Relaxed structures: amorphous SiO2/HfO2 with an oxide layer of 50% Cs and 50% Na

Each slab has the added oxide between SiO2 below and HfO2 above. Learned potentials melted, quenched and relaxed it. DFT then relaxed only its middle, for up to 12 steps.

A slab (Cs4Hf24Na4O100Si24), relaxed in r2SCAN:
156
Lattice="10.5 0 0 0 10.5 0 0 0 29" pbc="T T F"
O 3.835 1.949 5.086
O 5.42 7.312 5.085
O 7.179 9.641 5.246
O 4.566 9.791 5.168
O 4.214 4.76 5.333
O 2.009 0.063 5.519
O 2.869 7.014 5.624
O 0.617 8.298 5.576
O 9.753 10.49 5.578
Si 3.579 0.453 5.729
O 0.619 5.64 5.712
Si 5.799 8.831 5.651
Si 4.319 6.324 5.828
O 7.817 1.751 5.935
Si 3.627 3.347 5.932
Si 8.202 0.136 6.058
O 2.006 3.444 6.11
Si 0.658 9.84 6.074
O 9.778 3.491 6.22
Si 1.352 7.005 6.172
Si 0.667 4.243 6.542
Si 8.435 2.931 6.92
O 5.976 8.555 7.244
O 3.978 0.544 7.307
O 4.425 3.103 7.328
O 7.401 4.099 7.443
O 4.625 6.351 7.431
O 0.725 9.852 7.683
O 8.092 10.269 7.653
O 1.272 7.04 7.806
O 0.771 4.534 8.141
Si 4.677 1.736 8.166
O 8.822 2.155 8.287
Si 5.634 7.336 8.257
O 6.238 1.427 8.49
Si 7.788 0.97 8.701
O 6.863 6.361 8.707
Si 7.031 4.761 8.88
Si 1.161 5.886 8.923
O 2.901 9.433 9.106
Si 1.373 9.998 9.14
O 1.356 1.098 9.408
O 3.931 1.847 9.571
O 5.714 4.11 9.631
O 4.962 7.903 9.633
O 2.546 5.605 9.725
O 8.235 4.485 9.925
O 0.042 6.205 10.041
O 8.188 0.679 10.245
Si 3.818 8.855 10.312
O 0.646 9.266 10.385
O 1.639 3.368 10.697
Si 1.387 1.79 10.866
Si 4.158 1.194 11.034
O 4.642 10.151 10.976
Si 2.453 4.7 11.073
Si 5.377 3.845 11.208
O 2.813 8.19 11.397
Si 8.175 4.272 11.524
O 0.009 1.447 11.592
O 5.283 2.248 11.638
O 3.956 4.493 11.634
Si 8.897 1.183 11.67
O 2.694 1.27 11.726
Si 0.092 6.143 11.66
O 8.371 2.747 11.944
Si 1.26 8.884 11.944
O 6.614 4.556 12.022
O 9.265 5.301 12.171
O 1.48 5.423 12.159
O 0.132 7.611 12.29
O 8.445 0.325 12.895
Cs 7.541 8.153 13.104
Na 6.632 1.543 13.45
Na 2.134 9.275 14.836
O 5.322 1.508 15.001
Cs 4.681 5.493 15.303
Cs 10.277 5.451 15.284
O 7.388 6.947 15.648
Cs 10.098 0.676 15.678
O 2.578 7.515 16.121
O 2.857 0.33 16.358
Hf 4.308 1.749 16.55
Na 4.419 8.862 16.487
O 3.229 3.406 16.66
O 9.814 7.525 17.217
Hf 7.672 7.125 17.509
O 9.027 8.8 17.495
O 8.9 2.29 17.792
O 6.023 2.409 17.784
O 8.753 5.286 17.786
O 0.917 5.477 17.929
Hf 1.935 7.346 17.934
O 6.239 8.713 17.857
Na 7.544 0.289 18.026
O 6.244 5.464 17.984
O 0.931 9.186 17.997
O 1.226 2.042 18.116
Hf 2.19 0.164 18.348
Hf 7.654 3.749 18.358
Hf 2.24 3.952 18.376
O 3.354 5.901 18.539
O 4.101 0.81 18.567
O 3.366 8.794 18.73
O 9.168 0.228 19.548
Hf 10.133 2.019 19.498
Hf 5.009 5.437 19.536
Hf 10.015 5.617 19.516
Hf 9.98 8.922 19.511
Hf 5.193 9.056 19.494
Hf 5.198 2.071 19.643
O 3.821 3.582 19.559
O 8.78 7.257 19.639
O 8.974 3.779 19.863
O 0.895 7.279 19.95
O 6.185 0.28 20.048
O 0.992 3.847 20.016
O 6.339 3.785 20.032
O 1.15 0.344 20.075
O 5.817 7.239 20.058
O 5.023 2.036 21.691
O 10.277 2.021 21.692
O 5.026 5.526 21.691
O 10.281 5.524 21.693
O 5.024 9.024 21.683
O 10.274 9.029 21.686
O 2.301 2.03 21.89
O 7.551 2.03 21.885
O 2.304 5.527 21.886
O 7.556 5.524 21.88
O 2.301 9.029 21.878
O 7.548 9.025 21.89
Hf 1.186 0.278 22.172
Hf 6.439 0.278 22.172
Hf 1.188 3.779 22.178
Hf 6.435 3.779 22.175
Hf 1.188 7.279 22.17
Hf 6.437 7.273 22.172
Hf 3.772 2.03 23.276
Hf 9.022 2.025 23.274
Hf 3.773 5.529 23.276
Hf 9.021 5.524 23.273
Hf 3.772 9.028 23.267
Hf 9.024 9.025 23.271
O 5.064 0.28 23.639
O 10.315 0.273 23.646
O 10.315 3.774 23.648
O 5.066 7.279 23.643
O 10.316 7.28 23.64
O 2.625 0.277 23.698
O 7.875 0.279 23.699
O 2.624 3.781 23.707
O 5.066 3.781 23.65
O 7.874 3.779 23.702
O 2.625 7.282 23.697
O 7.875 7.271 23.699

A slab (Cs4Hf24Na4O100Si24), relaxed in r2SCAN:
156
Lattice="10.5 0 0 0 10.5 0 0 0 29" pbc="T T F"
O 3.696 0.195 5.128
O 1.957 2.213 5.166
O 0.95 10.071 5.215
O 6.264 9.827 5.328
O 7.103 7.134 5.501
O 8.821 9.131 5.511
Si 2.177 0.62 5.588
O 6.562 4.452 5.596
O 9.173 5.46 5.592
O 1.336 4.87 5.682
O 0.394 7.495 5.843
O 3.919 3.954 5.94
Si 5.102 0.3 5.984
Si 2.313 3.588 6.032
Si 7.601 5.665 6.038
Si 7.304 8.705 5.956
Si 10.387 9.056 5.999
O 5.554 1.892 6.104
Si 0.138 5.901 6.193
Si 5.445 3.518 6.398
O 2.238 0.575 7.196
O 10.259 9.547 7.542
O 4.855 10.169 7.469
O 2.057 3.175 7.579
O 6.982 8.707 7.569
O 7.612 5.646 7.661
O 0.058 5.784 7.807
O 5.776 3.847 7.988
Si 1.889 1.726 8.264
Si 5.565 8.991 8.334
O 4.657 7.613 8.374
O 0.335 1.472 8.66
Si 6.919 4.729 8.792
O 2.06 7.043 8.883
Si 10.296 10.442 8.87
O 3.146 1.643 9.218
Si 0.837 6.024 9.258
O 7.986 3.69 9.422
Si 3.433 7.653 9.472
Na 8.201 8.038 9.623
O 8.905 10.396 9.727
O 3.248 9.233 9.816
O 6.005 9.387 9.831
O 6.237 5.617 9.947
O 0.827 9.786 9.938
O 1.528 4.841 10.146
O 10.153 6.72 10.165
Si 3.623 1.797 10.733
O 3.905 6.937 10.821
O 5.133 1.224 10.876
Si 2.132 9.83 10.864
Si 8.399 3.475 10.99
O 3.518 3.328 11.167
Si 5.758 10.258 11.205
O 8.776 1.982 11.333
Si 8.765 0.349 11.366
O 9.556 4.508 11.357
O 2.569 0.786 11.457
Si 6.659 5.535 11.527
Si 2.131 4.18 11.573
Si 9.567 6.118 11.624
O 7.934 6.553 11.596
O 7.246 10.41 11.791
O 7.11 4.006 11.866
O 2.178 8.911 12.184
O 4.822 9.497 12.248
Si 3.954 6.448 12.36
O 9.82 10.316 12.387
O 1.219 3.293 12.457
O 2.807 5.351 12.522
O 5.476 5.876 12.543
O 10.264 6.603 12.904
Si 3.517 9.121 13.21
Na 0.234 1.674 13.476
O 3.806 7.538 13.536
Na 0.312 8.563 13.592
O 3.242 10.117 14.357
Cs 3.349 2.448 14.642
Cs 0.941 5.235 15.146
Cs 8.302 10.251 15.265
Cs 7.39 5.224 15.407
O 0.477 1.991 15.712
O 0.333 8.28 15.807
Na 1.673 10.215 15.918
O 2.323 3.653 17.476
O 8.95 3.676 17.453
Hf 0.378 2.342 17.633
O 5.648 3.668 17.572
O 2.165 6.443 17.623
O 5.683 6.423 17.647
O 9.043 6.437 17.608
O 2.303 8.931 17.633
O 5.663 8.902 17.635
O 2.265 1.146 17.682
O 5.654 1.202 17.675
O 9.018 1.169 17.691
Hf 0.357 7.802 17.669
O 8.918 8.944 17.651
Hf 3.908 2.493 18.128
Hf 7.373 2.489 18.125
Hf 3.904 7.75 18.087
Hf 7.352 7.761 18.189
O 0.384 3.905 19.089
Hf 2.084 5.062 19.095
Hf 9.195 5.058 19.105
Hf 5.636 5.061 19.173
O 0.378 9.178 19.219
Hf 2.13 10.296 19.188
Hf 5.634 10.313 19.192
Hf 9.149 10.31 19.196
O 0.389 1.165 19.549
O 3.896 3.933 19.49
O 7.386 3.934 19.486
O 3.925 9.159 19.514
O 0.37 6.381 19.585
O 3.908 6.441 19.621
O 7.342 9.177 19.59
O 3.914 1.186 19.672
O 7.364 1.193 19.675
O 7.372 6.422 19.671
O 2.13 0.022 21.309
O 5.635 0.022 21.309
O 9.133 0.021 21.311
O 2.138 5.272 21.309
O 5.639 5.272 21.306
O 9.135 5.271 21.308
O 2.139 2.549 21.509
O 9.138 2.55 21.508
O 5.64 2.55 21.506
O 2.138 7.801 21.504
O 5.636 7.8 21.501
O 9.138 7.799 21.504
Hf 0.387 1.438 21.795
Hf 3.89 1.439 21.794
Hf 7.388 1.437 21.796
Hf 0.388 6.688 21.791
Hf 3.887 6.688 21.789
Hf 7.387 6.688 21.789
Hf 2.139 4.023 22.896
Hf 5.64 4.027 22.894
Hf 9.138 4.023 22.896
Hf 2.136 9.275 22.894
Hf 5.636 9.272 22.893
Hf 9.136 9.274 22.894
O 0.385 0.069 23.268
O 3.884 0.07 23.266
O 7.385 0.07 23.27
O 0.387 2.877 23.323
O 3.891 2.88 23.32
O 7.388 2.88 23.32
O 0.388 5.319 23.264
O 3.89 5.32 23.263
O 7.387 5.323 23.267
O 0.386 8.128 23.316
O 3.887 8.128 23.317
O 7.385 8.129 23.313

A slab (Cs4Hf24Na4O100Si24), relaxed in r2SCAN:
156
Lattice="10.5 0 0 0 10.5 0 0 0 29" pbc="T T F"
O 8.274 3.358 5.004
O 6.327 1.685 5.085
O 5.627 4.313 5.319
O 10.084 5.055 5.413
O 4.597 10.316 5.445
O 1.891 0.118 5.544
Si 6.782 3.162 5.576
O 0.167 2.249 5.718
O 9.786 10.264 5.845
Si 9.652 3.538 5.86
O 1.067 7.062 5.866
O 9.02 7.674 5.885
O 7.184 9.766 5.947
Si 5.993 0.391 6.013
O 3.271 8.268 6.085
Si 0.534 0.724 6.247
O 3.303 5.57 6.16
Si 10.114 6.482 6.223
Si 3.222 9.884 6.165
Si 8.67 9.215 6.376
Si 4.653 4.762 6.585
Si 2.508 6.942 6.577
O 6.888 3.154 7.204
O 4.352 3.371 7.421
O 9.363 3.619 7.443
O 5.704 0.952 7.537
O 5.41 5.811 7.551
O 3.261 10.345 7.717
O 9.987 6.098 7.815
O 0.81 0.624 7.877
Si 5.638 2.513 8.01
O 8.748 9.251 7.997
O 2.224 7.022 8.17
Si 9.175 4.836 8.482
O 6.569 7.898 8.495
O 7.698 5.417 8.746
Si 2.168 0.381 8.767
Si 6.348 6.304 8.751
O 2.391 4.435 8.958
Si 7.59 8.967 9.158
O 2.498 1.836 9.401
Si 2.082 5.982 9.419
O 5.948 2.832 9.532
O 6.746 10.261 9.758
O 9.621 4.24 9.917
O 2.101 9.819 9.984
Si 2.572 3.283 10.119
O 5.612 6.027 10.128
O 0.695 6.121 10.228
Cs 9.407 1.351 10.299
O 4.383 8.24 10.386
O 8.332 8.372 10.472
O 3.072 6.096 10.677
O 3.931 3.239 11.046
Si 4.474 6.755 11.018
Si 3.272 9.272 11.048
Si 5.563 3.005 11.104
O 1.314 3.57 11.114
Si 0.15 4.802 11.094
Si 5.938 0.039 11.195
O 4.306 0.052 11.192
O 6.148 1.588 11.697
O 6.271 4.194 11.914
Si 7.754 8.264 12.015
O 6.528 9.361 12.16
O 7.337 6.734 12.252
O 2.663 8.59 12.308
O 10.185 5.19 12.52
Na 0.574 7.642 12.46
O 4.845 6.381 12.55
Si 6.297 5.591 12.842
O 8.994 0.883 12.958
O 8.93 8.663 13.031
Cs 2.509 1.662 13.538
Si 9.478 10.112 13.733
O 0.594 9.852 13.792
O 6.574 5.226 14.329
Na 3.22 7.837 14.44
Cs 9.014 3.323 14.665
O 2.867 9.954 15.344
O 9.195 10.007 15.342
Hf 0.801 9.832 15.844
Cs 8.475 7.158 15.942
O 1.219 7.839 16.21
Na 5.654 5.258 16.25
O 4.819 7.849 16.337
O 0.937 1.294 16.375
O 5.413 1.076 16.515
Hf 4.28 9.881 16.623
Na 7.707 0.462 16.696
O 0.016 3.606 17.826
O 6.267 3.614 17.77
O 10.477 9.428 17.804
O 3.219 0.786 17.885
O 3.186 3.407 17.906
O 6.326 9.345 17.857
Hf 1.449 2.237 18.015
Hf 4.877 2.203 18.109
O 3.253 8.729 18.139
O 6.836 6.356 18.194
Hf 1.072 7.636 18.185
Hf 5.273 7.614 18.303
O 9.939 6.545 18.492
O 8.364 0.783 19.026
O 1.839 5.955 18.99
O 4.66 5.965 19.335
Hf 6.568 4.764 19.369
Hf 10.28 4.8 19.367
O 1.224 0.861 19.489
O 5.099 0.844 19.568
Hf 3.177 4.663 19.591
Hf 3.067 10.116 19.579
Hf 6.784 10.164 19.609
Hf 9.963 10.205 19.555
O 8.425 4.097 19.893
O 4.931 3.487 20.011
O 1.433 3.556 20.038
O 1.391 8.805 19.992
O 4.987 8.783 20.051
O 8.421 8.915 20.079
O 3.173 4.772 21.674
O 6.674 4.776 21.675
O 10.166 4.777 21.676
O 3.173 10.021 21.669
O 6.674 10.025 21.671
O 10.165 10.025 21.67
O 3.176 2.246 21.865
O 6.678 2.248 21.87
O 10.176 2.249 21.868
O 3.175 7.495 21.867
O 6.676 7.497 21.871
O 10.174 7.498 21.869
Hf 1.426 3.361 22.157
Hf 4.926 3.361 22.156
Hf 8.426 3.366 22.159
Hf 1.426 8.609 22.152
Hf 4.927 8.61 22.154
Hf 8.425 8.615 22.156
Hf 3.176 0.774 23.252
Hf 6.677 0.775 23.256
Hf 10.175 0.776 23.255
Hf 3.176 6.024 23.257
Hf 6.677 6.025 23.26
Hf 10.174 6.027 23.26
O 1.424 4.73 23.628
O 4.926 4.73 23.63
O 8.423 4.732 23.638
O 1.423 9.98 23.622
O 4.925 9.979 23.625
O 8.424 9.981 23.632
O 1.427 1.921 23.681
O 4.925 1.92 23.682
O 8.427 1.923 23.683
O 1.426 7.172 23.682
O 4.925 7.172 23.684
O 8.427 7.174 23.685

A slab (Cs4Hf24Na4O100Si24), relaxed in r2SCAN:
156
Lattice="10.5 0 0 0 10.5 0 0 0 30" pbc="T T F"
O 10.432 10.447 5.439
O 2.629 0.649 5.54
O 0.204 5.222 5.537
O 7.85 9.579 5.562
O 0.784 2.546 5.717
O 2.8 4.302 5.656
O 8.093 5.905 5.728
O 5.471 4.987 5.769
O 6.049 7.687 5.921
O 9.876 7.841 5.89
O 5.212 10.276 5.936
Si 1.084 0.961 6.021
Si 1.238 4.073 6.118
Si 9.383 9.387 6.132
Si 6.55 6.152 6.235
Si 9.622 6.257 6.237
O 4.524 2.376 6.252
Si 6.425 9.243 6.32
Si 4.026 0.804 6.408
Si 4.257 4.004 6.352
O 1.032 0.646 7.608
O 1.184 4.244 7.73
O 9.28 9.691 7.737
O 6.723 6.075 7.829
O 3.598 0.367 7.942
O 4.113 4.438 7.909
O 9.85 6.064 7.856
O 6.734 9.429 7.922
Si 2.177 0.593 8.73
Si 8.024 10.09 8.686
O 7.815 1.216 8.776
Si 0.467 5.274 8.75
O 5.628 2.714 9.056
Na 10.103 2.414 9.194
O 1.699 6.277 9.176
Si 4.684 3.971 9.34
Si 6.557 6.239 9.387
O 8.162 3.645 9.488
O 5.674 7.613 9.52
O 1.972 1.925 9.602
Si 7.146 2.481 9.607
O 1.812 9.811 9.697
O 5.601 5.115 10.03
O 10.496 4.618 10.144
O 8.214 9.538 10.194
O 3.48 3.749 10.35
O 7.83 6.494 10.381
Si 2.07 6.672 10.687
Si 5.004 7.881 10.935
O 3.558 7.169 11.008
O 6.821 1.921 11.14
Si 2.74 2.529 11.142
O 0.992 7.796 11.137
O 3.595 1.117 11.183
Si 1.27 9.382 11.155
O 4.851 9.444 11.192
Si 0.64 4.405 11.642
O 10.359 10.023 11.648
O 1.176 2.894 11.7
O 1.865 5.467 11.736
Si 8.778 9.622 11.699
Si 7.571 6.853 11.938
O 5.982 7.264 12.12
Si 3.869 10.347 12.108
O 2.379 9.636 12.325
O 8.484 8.157 12.38
O 8.134 0.279 12.648
Si 7.506 1.818 12.578
O 3.373 2.987 12.744
O 8.646 2.957 12.762
O 10.24 4.868 12.891
O 7.771 5.61 12.942
O 4.535 0.13 13.527
Si 8.79 4.425 13.503
O 6.523 1.988 13.845
Cs 3.808 5.999 13.986
Hf 4.505 2.176 14.08
Cs 0.486 1.063 14.442
Na 7.023 10.388 14.927
O 8.664 4.381 15.062
O 4.578 3.685 15.408
Cs 0.529 7.879 15.543
O 3.426 1.372 15.556
Cs 7.235 6.915 16.004
O 8.954 10.08 15.972
Na 6.827 3.411 16.225
Na 9.852 3.409 16.689
O 1.574 4.113 16.841
Hf 3.354 3.086 16.945
O 5.944 9.642 16.922
Hf 4.188 0.159 17.123
O 2.962 8.967 17.083
O 10.401 1.511 17.622
O 5.062 1.94 17.633
Hf 8.759 0.303 17.748
O 7.691 2.004 17.771
O 2.614 1.365 17.909
O 3.613 4.801 18.029
O 8.232 8.62 18.298
O 6.713 4.947 18.436
O 0.63 7.281 18.385
O 9.975 4.633 18.52
Hf 1.471 5.005 18.664
O 4.989 7.343 18.8
Hf 3.106 8.427 18.946
Hf 6.26 8.909 18.863
Hf 1.101 1.257 19.134
O 4.524 9.965 19.065
O 10.031 10.204 19.343
Hf 6.322 2.043 19.362
Hf 4.952 5.245 19.416
Hf 9.85 8.206 19.496
O 7.199 0.116 19.64
Hf 8.357 4.696 19.552
O 1.785 3.249 19.682
O 2.651 6.545 19.661
O 2.055 10.001 19.774
O 4.893 3.346 19.943
O 8.547 6.694 20.063
O 7.829 2.992 20.356
O 6.183 8.55 21.081
O 6.074 5.456 21.213
O 0.906 1.393 21.349
O 0.908 5.152 21.297
O 0.744 8.254 21.255
O 3.409 8.534 21.41
O 6.221 1.568 21.467
O 3.487 5.072 21.469
O 3.426 1.416 21.555
Hf 2.586 3.28 21.697
Hf 2.38 6.734 21.715
Hf 7.413 10.229 21.703
O 8.681 4.773 21.759
Hf 2.298 10.23 21.779
Hf 7.622 6.599 21.886
O 8.657 8.624 21.93
O 8.732 1.14 22.355
Hf 7.534 3.078 22.845
Hf 4.896 8.507 22.824
Hf 10.26 4.958 22.943
Hf 5.016 5.208 22.978
Hf 10.318 8.3 22.981
Hf 4.948 1.321 23.077
Hf 10.493 1.621 23.076
O 4.172 3.285 23.147
O 1.257 3.284 23.222
O 1.066 6.71 23.285
O 3.753 6.825 23.314
O 6.245 7.037 23.26
O 6.191 10.044 23.273
O 9.126 6.65 23.404
O 0.665 10.195 23.429
O 3.642 10.167 23.386
O 9.344 3.23 23.785
O 6.704 4.563 23.764
O 6.474 2.011 24.084

A slab (Cs4Hf24Na4O100Si24), relaxed in r2SCAN:
156
Lattice="10.5 0 0 0 10.5 0 0 0 29" pbc="T T F"
O 8.019 7.15 5.055
O 6.321 9.27 5.16
O 5.318 6.712 5.306
O 4.869 4.063 5.447
O 8.17 0.663 5.51
Si 6.573 7.713 5.633
O 5.598 1.404 5.682
O 0.346 6.641 5.702
Si 6.651 0.181 5.947
O 3.066 2.214 5.86
Si 4.449 5.534 6.047
O 2.818 5.676 5.953
O 0.367 1.914 6.098
Si 9.285 6.987 6.093
Si 4.62 2.615 6.18
O 8.524 3.012 6.279
Si 9.27 1.555 6.375
O 1.88 10.378 6.425
Si 1.857 1.486 6.657
Si 1.638 6.504 6.704
O 9.398 8.479 6.746
O 8.886 5.684 6.976
O 2.342 7.92 7.024
O 6.735 7.722 7.253
Si 8.494 4.187 7.392
O 6.513 10.289 7.545
O 4.791 5.529 7.643
O 9.37 0.597 7.698
Si 1.972 9.331 7.659
O 4.869 2.918 7.781
Si 9.541 9.507 8.002
O 7.057 4.287 8.092
O 2.27 1.735 8.245
O 1.124 5.967 8.17
O 9.59 3.572 8.42
Si 5.484 4.293 8.437
Si 6.81 8.898 8.363
O 0.569 9.319 8.495
O 3.149 9.835 8.651
O 8.347 9.068 9.013
Si 3.057 0.824 9.405
O 5.879 8.455 9.598
Si 1.108 5.986 9.77
O 4.378 1.382 9.972
Si 9.689 3.812 9.988
O 5.372 4.513 10.036
O 10.168 5.365 10.264
O 2.268 5.05 10.434
O 1.357 7.471 10.397
O 1.967 0.535 10.648
O 8.234 3.435 10.57
O 0.243 2.825 10.712
Na 10.109 10.006 11.015
Si 5.487 8.206 11.159
O 3.85 8.199 11.288
Si 5.551 5.023 11.556
O 5.903 6.632 11.599
Si 2.317 7.894 11.672
Na 5.021 1.288 11.958
Si 2.536 5.003 12.038
O 6.169 9.373 12.031
Si 7.843 2.966 12.072
O 7.269 1.476 12.235
Si 2.096 0.318 12.262
Si 0.364 2.772 12.335
O 4.111 4.701 12.31
O 6.676 4.125 12.4
O 1.596 9.177 12.367
O 2.234 6.525 12.613
O 1.49 3.935 12.736
O 8.729 9.748 12.69
O 0.808 1.289 12.782
O 9.322 3.137 12.881
Si 7.286 10.326 12.948
O 3.368 0.547 13.114
Cs 9.402 7.051 13.351
O 6.625 0.027 14.37
Na 4.468 0.504 15.234
Cs 0.839 9.781 15.501
Cs 8.061 4.362 15.612
Cs 2.592 4.261 15.741
O 9.772 6.786 16.082
O 2.774 1.467 16.24
Na 7.019 9.643 16.411
O 5.144 0.12 17.808
O 0.874 2.874 17.939
O 1.27 8.118 17.915
O 7.844 8.121 17.891
O 8.131 0.349 18.035
O 4.644 2.697 18.041
O 8.09 2.841 17.985
O 4.559 5.537 18.039
O 1.189 5.612 18.029
Hf 9.864 6.865 17.991
O 4.576 8.023 17.988
O 0.903 0.356 18.105
Hf 2.644 1.669 18.125
O 7.969 5.608 18.053
Hf 6.366 1.646 18.483
Hf 9.781 1.657 18.543
Hf 2.859 6.913 18.514
Hf 6.292 6.894 18.504
Hf 4.55 4.152 19.546
Hf 1.02 4.27 19.548
O 9.827 8.371 19.519
Hf 1.097 9.439 19.527
Hf 8.093 9.428 19.532
Hf 4.626 9.531 19.477
O 2.757 3.166 19.636
Hf 8.087 4.277 19.586
O 2.947 0.353 19.789
O 6.348 3.12 19.878
O 9.791 3.078 19.931
O 9.819 5.61 19.921
O 2.869 8.348 19.891
O 6.316 8.34 19.898
O 9.784 0.342 20.072
O 6.341 0.387 20.052
O 2.835 5.629 20.061
O 6.318 5.616 20.05
O 1.083 4.465 21.689
O 4.579 4.467 21.692
O 8.088 4.469 21.692
O 1.079 9.717 21.684
O 4.588 9.718 21.685
O 8.083 9.719 21.684
O 1.087 1.745 21.872
O 4.582 1.746 21.878
O 8.085 1.745 21.878
O 1.084 6.991 21.882
O 4.583 6.993 21.88
O 8.082 6.994 21.88
Hf 2.833 0.627 22.163
Hf 6.333 0.628 22.166
Hf 9.835 0.626 22.165
Hf 2.833 5.874 22.175
Hf 6.332 5.877 22.172
Hf 9.833 5.875 22.174
Hf 1.086 3.209 23.27
Hf 4.582 3.21 23.273
Hf 8.086 3.21 23.271
Hf 1.083 8.461 23.269
Hf 4.584 8.462 23.269
Hf 8.083 8.465 23.269
O 2.829 4.501 23.648
O 6.334 4.504 23.643
O 9.838 4.503 23.649
O 2.831 9.751 23.631
O 6.335 9.757 23.641
O 9.832 9.755 23.64
O 2.833 2.057 23.698
O 6.333 2.063 23.694
O 9.837 2.061 23.691
O 2.836 7.311 23.701
O 6.332 7.314 23.698
O 9.831 7.313 23.697

A slab (Cs4Hf24Na4O100Si24), relaxed in r2SCAN:
156
Lattice="10.5 0 0 0 10.5 0 0 0 29" pbc="T T F"
O 1.223 1.496 5.326
O 0.797 4.043 5.319
O 8.543 4.627 5.295
O 10.306 6.548 5.317
O 3.434 2.932 5.61
O 5.775 4.204 5.555
O 0.224 9.252 5.654
Si 10.056 5 5.799
Si 1.808 2.898 5.935
Si 1.114 0.074 6.107
Si 7.151 4.893 6.119
O 2.092 7.518 6.147
O 6.842 6.506 6.151
Si 0.482 7.724 6.199
O 2.669 10.062 6.16
Si 4.738 3.371 6.513
O 4.549 8.046 6.457
Si 3.081 8.616 6.794
Si 5.918 7.465 7.088
O 5.706 2.26 7.283
O 10.038 4.964 7.43
O 0.391 0.531 7.475
O 1.788 3.089 7.572
O 7.397 4.171 7.565
O 6.677 8.809 7.569
O 8.363 1.619 7.66
O 4.088 4.281 7.709
O 0.072 7.45 7.774
Si 7.131 2.637 8.05
Si 9.507 0.617 8.283
Si 2.647 4.184 8.444
O 1.87 5.605 8.434
O 5.611 6.534 8.38
O 2.691 8.867 8.36
O 8.942 9.605 8.387
Si 0.286 5.98 8.455
Si 7.537 9.067 8.915
O 6.856 2.515 9.63
O 9.97 1.174 9.683
O 6.982 10.353 9.749
Cs 3.332 1.238 9.796
O 10.131 5.869 9.903
Si 5.884 7.103 9.895
O 7.396 7.763 9.861
Si 3.166 8.285 9.908
O 4.792 8.313 9.994
O 2.894 4.088 10.056
O 2.74 6.801 10.393
Si 6.758 1.185 10.69
O 9.866 3.422 10.882
O 2.63 9.316 11.037
Si 9.651 1.838 11.105
Si 2.653 5.344 11.146
O 5.848 6.048 11.081
Si 10.161 4.989 11.31
O 5.46 1.163 11.522
Na 7.473 4.021 11.472
O 8.131 1.497 11.563
O 1.21 5.108 11.8
O 0.164 1.073 12.052
O 3.719 5.287 12.326
O 9.108 5.429 12.366
Si 5.312 5.569 12.615
Cs 9.055 8.301 12.722
Si 2.645 9.399 12.704
O 2.313 0.416 13.148
O 6.077 4.297 13.065
O 1.52 8.364 13.195
O 4.067 8.966 13.349
Si 0.878 1.169 13.515
O 5.46 6.813 13.674
O 1.051 2.665 14.027
Na 0.075 4.759 14.367
Si 4.447 7.822 14.5
Cs 5.19 1.271 14.561
O 10.46 0.528 14.669
O 3.082 6.939 14.763
Si 1.574 7.695 14.751
O 0.284 6.838 14.892
Na 7.144 4.434 15.005
Na 3.471 4.576 15.417
O 9.174 3.46 15.848
O 5.118 8.485 15.793
O 1.796 8.928 15.764
Hf 0.218 2.175 16.027
O 5.456 3.602 16.094
O 1.601 3.513 16.324
Cs 8.966 8.837 16.48
O 0.608 0.544 17.38
O 3.658 0.132 17.607
O 7.183 5.343 17.592
O 6.742 10.405 17.564
Hf 1.902 9.439 17.673
Hf 8.848 4.132 17.754
O 0.086 5.326 17.807
O 3.638 5.266 17.761
Hf 5.142 9.244 17.791
O 3.576 2.829 17.948
Hf 5.423 3.793 17.963
O 7.461 2.741 18.222
O 10.3 2.764 18.166
Hf 1.904 4.002 18.224
O 3.35 8.158 18.312
O 0.673 8.159 18.451
O 5.673 7.603 18.861
O 8.699 7.594 19.12
Hf 7.005 1.03 19.2
Hf 0.247 1.187 19.324
Hf 3.616 1.353 19.297
Hf 7.194 6.402 19.325
Hf 3.816 6.497 19.269
Hf 10.443 6.602 19.314
O 5.399 2.305 19.48
O 8.906 0.349 19.696
O 1.838 2.52 19.658
O 1.913 5.525 19.745
O 5.277 10.292 19.732
O 1.874 10.423 19.701
O 8.836 5.041 19.773
O 5.401 5.177 19.767
O 0.113 1.115 21.422
O 3.62 1.111 21.417
O 7.125 1.112 21.418
O 0.123 6.367 21.431
O 3.629 6.366 21.423
O 7.124 6.365 21.426
O 0.121 3.841 21.62
O 3.624 3.838 21.608
O 7.123 3.837 21.617
O 0.119 9.087 21.623
O 3.62 9.086 21.616
O 7.123 9.084 21.619
Hf 1.874 4.957 21.907
Hf 5.374 4.955 21.905
Hf 8.871 4.957 21.913
Hf 1.869 10.204 21.906
Hf 5.372 10.2 21.9
Hf 8.869 10.204 21.907
Hf 0.119 2.369 23.007
Hf 3.622 2.369 22.999
Hf 7.12 2.364 23.004
Hf 0.121 7.62 23.017
Hf 3.622 7.617 23.01
Hf 7.121 7.617 23.013
O 1.869 1.077 23.374
O 5.372 1.072 23.369
O 8.867 1.073 23.38
O 1.875 3.517 23.429
O 5.368 3.514 23.43
O 8.869 3.516 23.437
O 1.88 6.325 23.381
O 5.372 6.322 23.383
O 8.87 6.324 23.389
O 1.871 8.768 23.437
O 5.371 8.766 23.433
O 8.869 8.768 23.441
